Relaxed structures from a DFT study of these cases:
- an O vacancy near the interface of amorphous SiO2 on amorphous InGaZnO4
- an O vacancy with added F near the interface of amorphous SiO2 on amorphous InGaZnO4

They can include metastable forms and reference structures, such as a clean host or a free molecule. Learned potentials proposed many of the starting structures, and made any amorphous part.

A periodic cell (FGa20In20O149Si35Zn20, net moment 1 μB), relaxed in r2SCAN:
245
Lattice="11 0 0 0 11 0 0 0 26.3236" pbc="T T T"
Si 9.326 10.058 0.124
O 7.635 9.974 0.157
O 9.774 0.538 0.432
O 6.72 1.914 0.423
F 2.092 2.542 0.497
O 1.502 7.517 0.503
Zn 8.844 2.134 0.612
O 4.55 3.696 0.59
Zn 0.437 5.778 0.56
Ga 6.312 0.168 0.731
O 2.224 10.673 0.76
In 5.352 5.829 0.918
O 9.538 6.018 0.975
O 6.615 7.488 1.147
O 9.966 9.009 1.216
In 8.59 7.519 1.95
Ga 0.842 8.606 1.982
O 1.096 4.681 2.138
O 9.024 3.263 2.16
Zn 3.025 4.012 2.166
In 1.936 0.941 2.312
O 6.076 10.755 2.483
O 4.355 5.418 2.716
Zn 4.679 9.324 2.738
Ga 10.682 3.602 2.839
O 2.699 8.407 2.823
O 10.915 7.389 3.126
O 0.76 10.185 3.128
O 0.381 1.952 3.209
O 5.998 2.833 3.166
O 3.083 2.493 3.392
O 3.558 10.867 3.384
Zn 7.871 2.482 3.471
O 8.158 8.518 3.722
Ga 5.632 4.513 3.812
Zn 3.68 6.988 3.796
O 7.08 5.639 3.921
Zn 7.439 10.273 3.871
In 5.092 1.165 4.026
Zn 0.781 5.868 4.008
O 8.57 0.823 4.225
Ga 2.269 9.764 4.156
O 5.15 8.195 4.299
O 10.398 4.472 4.502
In 10.646 0.6 4.666
In 9.951 8.167 4.837
O 2.442 6.087 4.937
Zn 6.847 7.381 4.945
Ga 2.591 2.193 5.196
O 6.207 10.86 5.299
O 1.751 0.557 5.36
In 8.444 4.912 5.398
O 4.798 4.571 5.457
O 7.303 3.139 5.573
O 2.66 8.977 5.727
O 10.621 9.826 5.782
O 4.286 1.871 5.893
O 8.62 6.928 5.913
Zn 5.059 9.301 6.001
O 0.214 6.96 6.106
O 10.12 1.839 6.321
O 1.89 3.55 6.266
Ga 3.189 4.968 6.308
In 7.935 1.22 6.367
Zn 10.9 3.622 6.385
Ga 1.897 7.514 6.561
Ga 5.67 3.506 6.75
O 6.237 7.922 6.965
In 1.999 10.479 7.243
O 9.477 4.742 7.311
O 3.036 6.376 7.462
Ga 10.011 6.605 7.524
O 8.196 10.486 7.484
O 6.148 1.818 7.616
O 4.253 10.134 7.58
Ga 4.522 0.954 7.675
O 6.62 4.902 7.674
Zn 10.061 9.812 7.661
O 4.023 3.889 7.904
Ga 7.54 8.815 7.91
O 2.754 1.263 8.163
O 1.582 8.608 8.19
O 9.24 8.111 8.314
Zn 10.367 1.638 8.367
Zn 5.688 6.593 8.394
O 8.502 2.204 8.466
Ga 2.411 3.025 8.464
O 0.342 10.987 8.477
Ga 7.983 4.013 8.619
O 0.57 3.24 8.741
O 0.38 6.144 8.787
Ga 6.837 1.451 9.419
In 2.299 6.947 9.424
O 4.362 7.616 9.508
O 6.85 9.077 9.614
O 5.04 0.707 9.69
Ga 10.792 4.662 9.668
In 4.768 9.6 9.752
O 6.637 3.284 9.936
Zn 4.854 4.096 9.852
O 8.957 4.895 9.943
Zn 0.944 9.644 9.992
O 3.141 3.022 10.253
O 6.289 6.09 10.439
O 3.497 5.542 10.597
O 2.855 10.114 10.754
O 7.677 0.684 10.87
In 8.378 9.614 10.908
O 10.327 10.324 10.861
In 3.164 1.118 10.999
O 1.396 7.999 11.099
Ga 7.937 5.839 11.229
O 0.551 4.964 11.331
Ga 4.787 6.724 11.332
O 9.775 2.512 11.417
Zn 2.376 4.254 11.544
O 8.972 7.297 11.67
Ga 10.587 0.893 11.825
In 7.741 2.654 11.818
O 1.284 1.601 11.973
O 4.77 8.494 12.05
O 5.71 2.507 12.365
In 0.144 6.905 12.351
Zn 10.573 3.832 12.609
O 7.616 4.638 12.596
In 2.702 8.928 12.734
O 7.585 9.469 12.834
O 3.609 1.107 13.082
O 4.578 5.721 13.095
O 9.935 0.06 13.412
O 2.192 6.862 13.402
O 2.466 4.165 13.476
Ga 5.765 9.196 13.528
Si 5.116 1.534 13.556
O 10.227 5.497 13.636
Zn 8.517 7.892 13.559
O 5.94 0.131 13.662
Zn 7.92 0.206 13.705
O 10.412 8.391 13.701
O 1.377 10.163 13.766
In 5.966 4.219 13.907
Si 3.123 5.623 13.908
In 1.902 2.032 13.999
O 8.22 2.101 14.01
O 10.861 2.694 14.147
Si 10.84 9.888 14.146
O 6.645 7.755 14.413
O 4.085 9.219 14.511
O 5.111 2.53 14.803
Si 9.466 2.552 14.973
Si 9.757 5.453 15.181
O 8.657 6.649 15.415
O 9.086 4.03 15.537
O 3.423 5.65 15.501
O 6.358 5.297 15.552
Si 7.004 6.729 15.632
O 10.369 10.031 15.71
O 2.101 2.025 15.981
O 0.048 5.688 16.109
Si 4.059 9.7 16.075
O 9.726 1.556 16.217
O 5.377 10.614 16.274
O 2.742 10.52 16.501
O 7.896 10.776 16.463
Si 9.502 0.015 16.649
Si 3.588 5.13 17.029
Si 2.471 1.003 17.14
O 4.388 3.75 17.094
O 6.661 7.403 17.06
O 4.233 8.47 17.094
Si 6.513 0.201 17.236
O 6.318 1.799 17.403
O 2.085 4.973 17.645
Si 0.573 5.545 17.616
Si 4.961 2.527 17.948
Si 5.265 7.511 17.88
O 3.792 1.412 18.008
O 4.449 6.127 17.984
O 1.276 0.924 18.229
O 0.559 7.05 18.232
O 9.919 10.777 18.185
O 10.566 4.605 18.482
O 6.475 10.544 18.718
Si 10.914 0.732 19.042
O 10.085 2.106 19.256
O 5.731 8.095 19.331
O 5.344 3.071 19.438
O 2.59 8.188 19.554
Si 10.314 3.618 19.737
Si 1.153 7.445 19.666
Si 5.877 9.625 19.895
O 4.356 10.005 20.33
O 3.101 4.011 20.422
O 0.245 0.076 20.476
O 1.372 6.085 20.5
O 0.158 8.439 20.467
O 0.617 3.589 20.683
Si 4.681 3.844 20.672
O 9.059 4.117 20.662
Si 3.325 8.873 20.833
O 5.25 5.355 20.861
Si 1.763 4.633 21.048
O 6.748 9.796 21.239
Si 0.594 9.755 21.321
O 4.036 7.684 21.696
O 2.172 9.619 21.69
O 4.906 3.012 22.045
Si 5.015 6.442 22.033
Si 8.769 3.977 22.247
O 6.484 6.987 22.375
O 7.481 3.057 22.534
O 1.901 4.814 22.646
O 10.823 9.82 22.72
Si 6.754 10.365 22.775
O 6.064 0.829 22.871
O 8.9 8.041 22.864
Si 6.063 2.428 23.009
O 10.101 3.418 22.971
O 8.516 5.418 22.996
O 8.329 10.604 23.133
Si 7.837 6.89 23.213
O 4.369 5.636 23.316
Si 9.439 9.474 23.433
Si 2.9 5.171 23.843
O 6.078 9.342 23.803
O 5.719 2.862 24.538
Si 10.527 3.452 24.533
O 0.725 2.357 24.704
O 2.954 3.776 24.71
O 2.334 6.434 24.692
O 7.54 6.906 24.819
O 3.05 1.004 24.988
O 9.727 9.404 25.015
O 10.899 4.919 25.14
O 2.808 9.164 25.093
Si 2.255 2.404 25.183
O 9.123 3.16 25.327
In 8.648 5.248 25.648
In 6.184 8.474 25.63
Si 2.718 7.646 25.711
Si 3.222 10.574 25.835
Si 5.881 3.197 26.118
O 4.264 7.329 26.194
O 6.792 4.555 26.312
O 4.816 10.383 26.257

A periodic cell (FGa20In20O149Si35Zn20, charge +1), relaxed in r2SCAN:
245
Lattice="11 0 0 0 11 0 0 0 26.3236" pbc="T T T"
Si 9.155 10.023 0.076
O 6.623 1.921 0.381
O 9.74 0.521 0.476
F 2.005 2.407 0.499
O 1.545 7.39 0.53
Zn 8.652 2.179 0.587
O 4.48 3.721 0.567
Zn 0.373 5.692 0.604
Ga 6.164 0.185 0.71
O 2.028 10.485 0.701
In 5.325 5.838 0.929
O 9.466 6.001 0.969
O 6.543 7.545 1.139
O 9.697 9.051 1.227
In 0.533 0.472 1.596
In 8.504 7.488 1.95
Zn 3.031 3.872 2.148
O 1.11 4.587 2.106
Ga 1.182 8.335 2.129
O 9.082 3.173 2.156
O 6.201 10.767 2.46
O 4.394 5.421 2.72
Ga 10.737 3.53 2.84
Zn 4.817 9.354 2.841
O 2.892 8.405 2.852
O 0.408 1.823 3.111
O 6.106 2.851 3.129
O 0.014 7.256 3.106
O 0.717 9.969 3.092
O 3.729 10.871 3.38
Zn 7.933 2.464 3.532
O 3.342 2.717 3.606
O 8.203 8.501 3.735
Ga 5.64 4.494 3.81
O 7.126 5.609 3.924
Zn 3.792 6.979 3.868
Zn 7.522 10.286 3.864
In 5.097 1.251 4.006
Ga 2.339 10.004 4.096
O 8.679 0.81 4.23
Zn 0.801 5.774 4.15
O 5.258 8.179 4.363
O 10.446 4.354 4.515
In 10.712 0.653 4.786
In 10.046 8.169 4.761
O 2.514 6.059 4.936
Zn 6.935 7.348 4.996
Ga 2.675 2.228 5.209
O 1.803 0.587 5.34
O 6.293 10.917 5.275
In 8.479 4.871 5.413
O 4.89 4.604 5.491
O 7.358 3.093 5.572
O 2.629 9.037 5.632
O 10.629 9.822 5.764
O 8.731 6.894 5.858
O 4.355 1.871 5.969
O 0.292 6.943 6.046
Zn 5.175 9.345 6.003
O 1.946 3.548 6.336
Ga 3.266 4.969 6.33
In 7.953 1.185 6.393
O 10.147 1.844 6.391
Zn 10.961 3.605 6.515
Ga 1.978 7.54 6.498
Ga 5.702 3.476 6.767
O 6.325 7.917 6.982
In 2.076 10.461 7.235
O 9.52 4.737 7.305
O 3.124 6.422 7.429
Ga 10.076 6.595 7.471
O 8.259 10.472 7.515
O 4.308 10.122 7.564
Ga 4.571 0.944 7.71
O 6.208 1.804 7.653
O 6.68 4.883 7.658
Zn 10.128 9.775 7.657
O 4.071 3.902 7.921
Ga 7.605 8.806 7.955
O 1.61 8.594 8.133
O 2.792 1.248 8.185
O 9.306 8.08 8.285
Zn 10.385 1.597 8.447
Ga 2.445 3.021 8.448
Zn 5.718 6.59 8.389
O 8.543 2.198 8.51
O 0.4 10.969 8.456
Ga 8.005 4.001 8.648
O 0.59 3.228 8.743
O 0.443 6.108 8.727
In 2.327 6.963 9.388
Ga 6.873 1.449 9.456
O 4.392 7.626 9.5
O 6.901 9.07 9.645
O 5.071 0.692 9.702
Ga 10.813 4.671 9.659
In 4.814 9.593 9.797
Zn 4.88 4.103 9.874
O 8.981 4.928 9.931
O 6.661 3.286 9.951
Zn 0.962 9.663 9.995
O 3.16 3.029 10.244
O 6.287 6.072 10.424
O 3.498 5.555 10.577
O 2.869 10.117 10.743
O 10.332 10.364 10.823
O 7.691 0.683 10.914
In 3.158 1.124 10.985
In 8.403 9.617 10.968
O 1.397 8.006 11.063
Ga 7.941 5.848 11.224
O 0.56 4.982 11.318
Ga 4.79 6.726 11.327
O 9.776 2.538 11.404
Zn 2.384 4.265 11.527
O 8.961 7.318 11.662
Ga 10.581 0.917 11.821
In 7.748 2.663 11.851
O 1.282 1.62 11.951
O 4.779 8.506 12.034
In 0.15 6.919 12.336
O 5.704 2.518 12.357
Zn 10.585 3.85 12.602
O 7.607 4.657 12.595
In 2.7 8.941 12.728
O 7.589 9.464 12.878
O 3.6 1.11 13.062
O 4.567 5.728 13.081
O 9.92 0.064 13.384
O 2.187 6.877 13.377
Si 5.105 1.538 13.542
O 2.452 4.176 13.458
Ga 5.756 9.197 13.539
O 5.926 0.134 13.646
O 10.218 5.514 13.617
Zn 8.513 7.874 13.579
Zn 7.904 0.208 13.738
O 10.412 8.4 13.675
O 1.364 10.181 13.742
In 5.949 4.224 13.905
Si 3.11 5.634 13.894
In 1.898 2.038 13.984
O 8.21 2.105 14.008
O 10.851 2.693 14.13
Si 10.829 9.899 14.126
O 6.604 7.735 14.403
O 4.062 9.22 14.498
O 5.091 2.532 14.791
Si 9.462 2.558 14.967
Si 9.744 5.463 15.163
O 8.634 6.656 15.389
O 9.08 4.038 15.52
O 3.402 5.66 15.486
O 6.348 5.284 15.557
Si 6.977 6.724 15.628
O 10.34 10.035 15.683
O 2.079 2.027 15.965
O 0.028 5.704 16.095
Si 4.029 9.701 16.066
O 9.712 1.557 16.206
O 5.35 10.612 16.254
O 7.87 10.784 16.445
O 2.711 10.519 16.491
Si 9.478 0.015 16.633
Si 3.558 5.131 17.015
Si 2.44 1.006 17.127
O 4.351 3.748 17.069
O 6.637 7.402 17.053
O 4.206 8.469 17.084
Si 6.483 0.201 17.221
O 6.288 1.799 17.385
O 2.055 4.978 17.631
Si 0.54 5.541 17.605
Si 4.929 2.527 17.924
Si 5.237 7.507 17.869
O 3.763 1.409 17.995
O 4.423 6.122 17.971
O 1.238 0.944 18.211
O 0.512 7.036 18.24
O 9.894 10.767 18.166
O 10.531 4.589 18.457
O 6.43 10.541 18.702
Si 10.878 0.735 19.023
O 10.022 2.096 19.241
O 5.696 8.089 19.324
O 5.312 3.079 19.413
O 2.545 8.155 19.566
Si 10.268 3.608 19.713
Si 1.1 7.428 19.676
Si 5.827 9.623 19.877
O 4.304 9.987 20.321
O 3.058 4.029 20.382
O 0.218 0.08 20.456
O 1.296 6.073 20.528
O 0.109 8.437 20.463
Si 4.635 3.849 20.638
O 0.574 3.558 20.654
O 9.028 4.131 20.656
O 5.213 5.355 20.848
Si 3.278 8.855 20.835
Si 1.711 4.609 21.026
O 6.691 9.805 21.228
Si 0.553 9.758 21.301
O 3.987 7.67 21.712
O 2.125 9.608 21.69
O 4.846 3.011 22.012
Si 4.958 6.421 22.032
Si 8.724 3.979 22.234
O 6.425 6.966 22.401
O 7.424 3.075 22.514
O 1.849 4.731 22.631
O 10.764 9.84 22.694
Si 6.679 10.374 22.759
O 6.005 0.845 22.873
O 8.847 8.044 22.864
Si 6.003 2.445 22.98
O 10.047 3.4 22.966
O 8.479 5.413 23.025
O 8.255 10.604 23.127
Si 7.788 6.89 23.216
O 4.309 5.584 23.3
Si 9.381 9.49 23.398
Si 2.85 5.083 23.821
O 5.978 9.355 23.779
O 5.652 2.903 24.507
Si 10.45 3.406 24.529
O 0.624 2.291 24.739
O 2.881 3.684 24.697
O 2.269 6.332 24.684
O 7.498 6.925 24.828
O 2.928 0.906 24.986
O 2.769 9.06 25.049
O 9.691 9.463 24.988
Si 2.172 2.329 25.191
O 10.816 4.864 25.166
O 9.03 3.115 25.299
In 8.604 5.248 25.611
In 6.092 8.475 25.587
Si 2.702 7.545 25.668
Si 3.095 10.478 25.823
Si 5.803 3.225 26.084
O 4.26 7.251 26.106
O 6.749 4.558 26.314
O 7.506 10.109 26.295
O 4.675 10.334 26.311

A periodic cell (FGa20In20O149Si35Zn20, charge +1), relaxed in r2SCAN:
245
Lattice="11 0 0 0 11 0 0 0 26.3236" pbc="T T T"
Si 9.326 10.056 0.118
O 7.634 9.953 0.164
O 6.71 1.904 0.426
O 9.76 0.534 0.456
F 2.115 2.531 0.504
O 1.506 7.502 0.51
Zn 8.836 2.135 0.609
O 4.559 3.711 0.585
Zn 0.424 5.774 0.554
Ga 6.314 0.155 0.724
O 2.22 10.655 0.762
In 5.358 5.813 0.899
O 9.52 6.018 0.952
O 6.603 7.48 1.143
O 9.974 9.002 1.205
In 8.583 7.528 1.909
Ga 0.85 8.602 1.97
O 1.088 4.671 2.133
O 9.021 3.254 2.167
Zn 3.018 4.012 2.16
In 1.931 0.936 2.3
O 6.072 10.743 2.478
O 4.361 5.414 2.703
Zn 4.666 9.326 2.732
Ga 10.68 3.592 2.838
O 2.72 8.41 2.816
O 10.926 7.382 3.113
O 0.763 10.174 3.117
O 0.379 1.942 3.204
O 5.992 2.818 3.157
O 3.074 2.49 3.379
O 3.553 10.872 3.377
Zn 7.867 2.475 3.473
O 8.159 8.509 3.688
Ga 5.624 4.498 3.803
Zn 3.683 6.983 3.795
O 7.072 5.619 3.912
Zn 7.439 10.261 3.862
In 5.093 1.153 4.021
Zn 0.772 5.86 4.014
O 8.566 0.812 4.218
Ga 2.267 9.766 4.152
O 5.157 8.189 4.289
O 10.387 4.465 4.494
In 10.643 0.593 4.658
In 9.948 8.155 4.81
O 2.445 6.068 4.915
Zn 6.849 7.371 4.927
Ga 2.59 2.18 5.186
O 1.748 0.543 5.348
O 6.206 10.845 5.286
O 4.793 4.559 5.444
In 8.434 4.902 5.395
O 7.304 3.125 5.549
O 2.657 8.966 5.713
O 10.604 9.815 5.755
O 4.286 1.862 5.876
O 8.614 6.92 5.872
Zn 5.064 9.29 6
O 0.212 6.95 6.079
O 1.885 3.544 6.235
O 10.121 1.832 6.308
Ga 3.184 4.958 6.298
In 7.941 1.218 6.365
Zn 10.901 3.614 6.389
Ga 1.89 7.509 6.555
Ga 5.661 3.499 6.743
O 6.245 7.917 6.958
In 2.009 10.468 7.24
O 9.476 4.741 7.287
O 3.028 6.37 7.445
Ga 10.02 6.593 7.507
O 8.201 10.476 7.461
O 6.146 1.815 7.598
O 6.626 4.896 7.644
Zn 10.067 9.8 7.645
O 4.25 10.126 7.568
Ga 4.522 0.945 7.673
O 4.016 3.884 7.888
Ga 7.542 8.815 7.91
O 2.75 1.264 8.13
O 1.567 8.6 8.169
O 9.242 8.098 8.276
Zn 10.362 1.628 8.365
O 8.499 2.203 8.446
Zn 5.697 6.594 8.397
Ga 2.41 3.018 8.461
O 0.341 10.98 8.455
Ga 7.973 4.01 8.615
O 0.566 3.24 8.715
O 0.387 6.13 8.761
Ga 6.827 1.454 9.41
In 2.296 6.949 9.414
O 4.357 7.618 9.491
O 6.858 9.08 9.612
O 5.032 0.703 9.669
Ga 10.788 4.659 9.659
In 4.772 9.596 9.768
O 6.63 3.286 9.918
Zn 4.848 4.091 9.859
O 8.954 4.91 9.914
Zn 0.933 9.65 9.996
O 3.134 3.016 10.241
O 6.282 6.088 10.418
O 3.494 5.537 10.578
O 2.848 10.117 10.737
O 7.666 0.685 10.85
O 10.314 10.344 10.839
In 8.369 9.626 10.932
In 3.151 1.118 11.006
O 1.389 7.999 11.081
Ga 7.932 5.84 11.217
O 0.544 4.967 11.316
Ga 4.782 6.72 11.327
O 9.762 2.521 11.397
Zn 2.369 4.255 11.535
O 8.958 7.303 11.657
Ga 10.575 0.904 11.825
In 7.73 2.636 11.827
O 1.273 1.613 11.961
O 4.768 8.501 12.028
O 5.691 2.504 12.34
In 0.14 6.91 12.346
Zn 10.557 3.841 12.598
O 7.607 4.632 12.573
In 2.698 8.929 12.736
O 7.584 9.474 12.853
O 3.596 1.106 13.077
O 4.572 5.722 13.075
O 9.918 0.06 13.399
O 2.189 6.864 13.382
Si 5.106 1.536 13.541
O 2.46 4.167 13.461
Ga 5.757 9.196 13.526
O 5.929 0.133 13.647
O 10.22 5.505 13.624
Zn 8.51 7.883 13.56
O 10.407 8.396 13.684
O 1.365 10.172 13.74
Zn 7.906 0.195 13.778
In 5.962 4.222 13.9
Si 3.118 5.624 13.897
In 1.89 2.04 13.997
O 8.208 2.103 14.005
O 10.847 2.695 14.127
Si 10.831 9.893 14.133
O 6.621 7.74 14.391
O 4.073 9.217 14.497
O 5.107 2.535 14.785
Si 9.458 2.559 14.966
Si 9.75 5.462 15.173
O 8.644 6.658 15.393
O 9.078 4.038 15.522
O 6.355 5.292 15.546
O 3.421 5.648 15.485
Si 6.989 6.73 15.621
O 10.364 10.037 15.696
O 2.089 2.034 15.976
O 0.035 5.697 16.105
Si 4.045 9.701 16.065
O 9.723 1.563 16.205
O 5.371 10.605 16.257
O 7.888 10.788 16.424
O 2.731 10.527 16.481
Si 9.496 0.021 16.637
Si 3.58 5.126 17.017
O 6.645 7.411 17.042
Si 2.457 1.007 17.132
O 4.381 3.747 17.08
O 4.215 8.469 17.083
Si 6.506 0.197 17.219
O 6.305 1.794 17.388
O 2.076 4.968 17.628
Si 0.566 5.545 17.611
Si 4.951 2.525 17.939
Si 5.251 7.512 17.869
O 3.779 1.411 18
O 4.44 6.125 17.97
O 1.257 0.924 18.215
O 0.56 7.047 18.232
O 9.897 10.784 18.174
O 10.559 4.605 18.477
O 6.481 10.534 18.698
Si 10.898 0.734 19.035
O 10.07 2.109 19.256
O 5.721 8.093 19.319
O 5.339 3.069 19.427
O 2.592 8.185 19.552
Si 10.306 3.621 19.734
Si 1.156 7.44 19.666
Si 5.875 9.624 19.88
O 4.355 10.01 20.317
O 3.094 3.994 20.421
O 0.232 0.072 20.465
O 1.379 6.081 20.501
O 0.16 8.432 20.468
O 0.609 3.586 20.681
Si 4.676 3.842 20.662
O 9.06 4.128 20.673
O 5.232 5.359 20.848
Si 3.325 8.88 20.826
Si 1.76 4.624 21.044
O 6.742 9.791 21.23
Si 0.592 9.755 21.311
O 4.04 7.696 21.698
O 2.171 9.628 21.681
O 4.916 3.018 22.039
Si 5.008 6.444 22.021
Si 8.775 3.972 22.254
O 6.486 6.972 22.365
O 7.491 3.05 22.544
O 1.899 4.8 22.646
O 10.821 9.82 22.712
Si 6.747 10.36 22.764
O 6.059 0.826 22.869
O 8.901 8.033 22.871
Si 6.066 2.425 23.001
O 10.11 3.413 22.977
O 8.516 5.406 23.036
O 8.32 10.595 23.131
Si 7.831 6.887 23.211
O 4.366 5.639 23.312
Si 9.438 9.473 23.424
Si 2.903 5.158 23.835
O 6.068 9.34 23.799
O 5.721 2.858 24.535
Si 10.533 3.437 24.537
O 0.728 2.343 24.723
O 2.961 3.761 24.707
O 2.333 6.409 24.705
O 7.523 6.908 24.82
O 3.058 0.989 24.998
O 9.729 9.414 25.009
O 10.899 4.907 25.148
O 2.809 9.146 25.097
Si 2.264 2.392 25.182
O 9.125 3.15 25.328
In 8.65 5.242 25.608
In 6.176 8.467 25.615
Si 2.719 7.626 25.71
Si 3.22 10.556 25.835
Si 5.886 3.192 26.11
O 4.266 7.314 26.197
O 6.808 4.544 26.315
O 4.812 10.357 26.273

A periodic cell (FGa20In20O149Si35Zn20, charge +1), relaxed in r2SCAN:
245
Lattice="11 0 0 0 11 0 0 0 26.3236" pbc="T T T"
O 6.494 4.427 0.033
O 4.393 2.71 0.115
Si 9.343 10.02 0.121
O 7.657 9.92 0.194
O 9.854 0.475 0.435
O 6.888 1.819 0.357
O 1.452 7.617 0.498
Zn 8.943 2.071 0.585
Zn 0.28 5.934 0.642
Ga 6.327 0.134 0.739
In 5.241 5.908 0.787
F 2.173 2.767 0.888
O 2.408 10.746 0.911
O 9.328 5.998 1.063
O 6.487 7.535 1.103
O 9.937 8.982 1.252
In 8.436 7.591 1.895
Ga 0.793 8.666 2.002
O 8.919 3.21 2.158
O 0.819 4.814 2.238
In 1.926 1.086 2.333
O 5.976 10.754 2.486
O 4.315 5.365 2.556
Zn 4.527 9.397 2.742
Ga 10.518 3.632 2.879
Zn 2.6 4.344 2.879
O 2.641 8.462 2.869
O 5.911 2.819 3.112
O 0.704 10.264 3.129
O 10.87 7.469 3.164
O 0.333 2.028 3.27
Zn 7.774 2.448 3.454
O 3.481 10.945 3.499
O 3.005 2.585 3.567
Ga 5.55 4.508 3.736
O 8.033 8.521 3.709
Zn 3.581 7.01 3.803
O 6.978 5.641 3.941
Zn 7.329 10.281 3.873
In 5.029 1.209 4.071
Zn 0.54 5.927 4.131
O 8.495 0.802 4.228
Ga 2.168 9.839 4.199
O 5.042 8.195 4.301
In 10.576 0.617 4.647
O 10.219 4.457 4.567
O 2.425 5.662 4.551
In 9.831 8.215 4.811
Zn 6.749 7.38 4.937
Ga 2.526 2.168 5.314
O 6.127 10.866 5.316
O 1.662 0.554 5.439
O 4.747 4.565 5.41
O 7.203 3.091 5.537
In 8.277 4.901 5.462
O 2.561 8.977 5.733
O 10.537 9.833 5.774
O 8.576 6.925 5.893
O 4.244 1.885 5.967
O 0.188 6.94 6.022
Zn 4.986 9.302 6.01
Ga 3.113 4.97 6.221
O 10.054 1.818 6.331
In 7.885 1.224 6.38
O 1.815 3.542 6.358
Zn 10.806 3.607 6.38
Ga 5.577 3.492 6.735
Ga 1.729 7.648 6.676
O 6.206 7.935 6.954
O 9.418 4.745 7.31
O 2.915 6.418 7.295
In 1.969 10.523 7.306
Ga 9.946 6.594 7.47
O 8.134 10.495 7.496
O 6.109 1.828 7.636
O 6.608 4.899 7.597
O 4.182 10.132 7.59
Ga 4.497 0.943 7.735
Zn 10.004 9.856 7.664
O 3.977 3.961 7.888
Ga 7.503 8.82 7.925
O 2.724 1.298 8.2
O 1.508 8.649 8.246
O 9.217 8.115 8.257
Zn 10.319 1.662 8.403
Ga 2.359 3.073 8.44
Zn 5.689 6.582 8.383
O 0.288 0.006 8.495
O 8.46 2.221 8.466
Ga 7.926 4.022 8.632
O 0.358 6.15 8.713
O 0.517 3.25 8.77
Ga 6.8 1.472 9.426
In 2.268 6.933 9.412
O 4.317 7.602 9.434
Ga 10.744 4.698 9.648
O 6.83 9.067 9.635
O 5.008 0.69 9.695
In 4.742 9.576 9.795
O 6.593 3.31 9.924
Zn 4.808 4.089 9.862
O 8.915 4.942 9.914
Zn 0.876 9.66 10.045
O 3.103 3.041 10.231
O 6.259 6.101 10.405
O 3.448 5.55 10.575
O 2.811 10.121 10.733
O 7.638 0.699 10.856
O 10.275 10.361 10.881
In 3.091 1.132 10.971
In 8.327 9.654 10.963
O 1.363 7.998 11.073
Ga 7.903 5.855 11.227
O 0.506 5.002 11.305
Ga 4.757 6.713 11.316
O 9.733 2.539 11.413
Zn 2.316 4.252 11.527
O 8.937 7.312 11.672
Ga 10.543 0.927 11.86
In 7.712 2.633 11.853
O 1.242 1.64 11.961
O 4.758 8.51 11.983
O 5.667 2.518 12.32
In 0.123 6.928 12.358
Zn 10.534 3.869 12.602
O 7.592 4.64 12.577
In 2.683 8.945 12.719
O 7.586 9.498 12.897
O 3.564 1.108 13.039
O 4.556 5.721 13.043
O 9.897 0.083 13.437
O 2.183 6.882 13.36
Si 5.073 1.533 13.503
O 2.436 4.18 13.451
Ga 5.75 9.197 13.5
O 5.907 0.141 13.616
Zn 8.508 7.893 13.569
O 10.255 5.522 13.664
O 10.405 8.42 13.696
O 1.358 10.201 13.713
Zn 7.88 0.199 13.907
In 5.933 4.213 13.888
Si 3.103 5.636 13.87
In 1.88 2.043 14.006
O 8.191 2.125 14.034
O 10.834 2.712 14.119
Si 10.835 9.918 14.139
O 6.582 7.697 14.326
O 4.063 9.223 14.456
O 5.06 2.523 14.752
Si 9.455 2.588 14.976
Si 9.758 5.491 15.206
O 3.423 5.675 15.45
O 8.63 6.679 15.37
O 9.087 4.065 15.541
O 6.365 5.269 15.526
Si 6.97 6.72 15.576
O 10.428 10.069 15.717
O 2.03 2.023 15.993
Si 4.045 9.69 16.032
O 9.742 1.599 16.217
O 0.003 5.746 16.185
O 5.408 10.542 16.221
O 7.924 10.809 16.311
O 2.761 10.55 16.456
Si 9.529 0.053 16.627
O 4.406 3.74 16.968
Si 3.594 5.109 16.965
O 6.616 7.424 16.978
O 4.172 8.438 17.025
Si 2.459 1.007 17.144
Si 6.542 0.183 17.15
O 6.314 1.775 17.297
O 2.103 4.891 17.574
Si 0.612 5.508 17.654
Si 5.227 7.504 17.815
Si 4.984 2.545 17.858
O 4.439 6.106 17.929
O 3.796 1.447 17.975
O 9.866 10.818 18.174
O 1.285 0.851 18.253
O 0.69 6.974 18.336
O 10.643 4.548 18.533
O 6.592 10.523 18.623
Si 10.918 0.677 19.078
O 5.724 8.103 19.24
O 5.442 3.177 19.285
O 10.164 2.08 19.372
O 2.714 8.213 19.56
Si 1.355 7.347 19.746
Si 10.456 3.594 19.823
Si 5.957 9.618 19.799
O 4.464 10.096 20.24
O 1.739 5.989 20.526
O 0.196 10.911 20.464
O 3.265 3.763 20.59
Si 4.865 3.883 20.604
O 0.336 8.262 20.606
O 0.784 3.548 20.722
O 5.173 5.473 20.746
O 9.29 4.165 20.817
Si 3.442 8.977 20.8
Si 1.969 4.522 21.147
O 6.863 9.681 21.126
Si 0.682 9.664 21.357
O 4.218 7.853 21.684
O 2.28 9.711 21.651
O 5.452 3.131 21.897
Si 5.097 6.531 21.965
O 6.635 6.902 22.268
Si 9.058 3.895 22.395
O 7.975 2.719 22.563
O 6.214 0.741 22.68
O 2.072 4.733 22.75
Si 6.866 10.258 22.654
O 10.937 9.678 22.775
Si 6.439 2.319 22.856
O 9.018 7.851 22.971
O 8.433 10.435 23.058
O 10.436 3.542 23.151
O 8.477 5.234 23.186
O 4.45 5.812 23.289
Si 7.87 6.764 23.259
Si 9.533 9.326 23.446
O 6.135 9.279 23.693
Si 2.994 5.389 23.888
O 6.081 2.774 24.366
O 2.293 6.731 24.494
Si 10.842 3.674 24.728
O 7.427 6.822 24.843
O 9.751 9.329 25.043
O 3.034 1.149 25.101
O 1.176 2.842 25.051
O 3.218 4.277 25.061
O 2.746 9.343 25.127
O 10.859 5.234 25.216
O 9.399 3.241 25.472
Si 2.794 2.733 25.615
In 6.126 8.519 25.55
In 8.534 5.162 25.698
Si 2.627 7.806 25.656
Si 5.9 2.927 25.948
Si 3.252 10.726 25.865
O 4.169 7.417 26.147
O 4.877 10.392 26.175
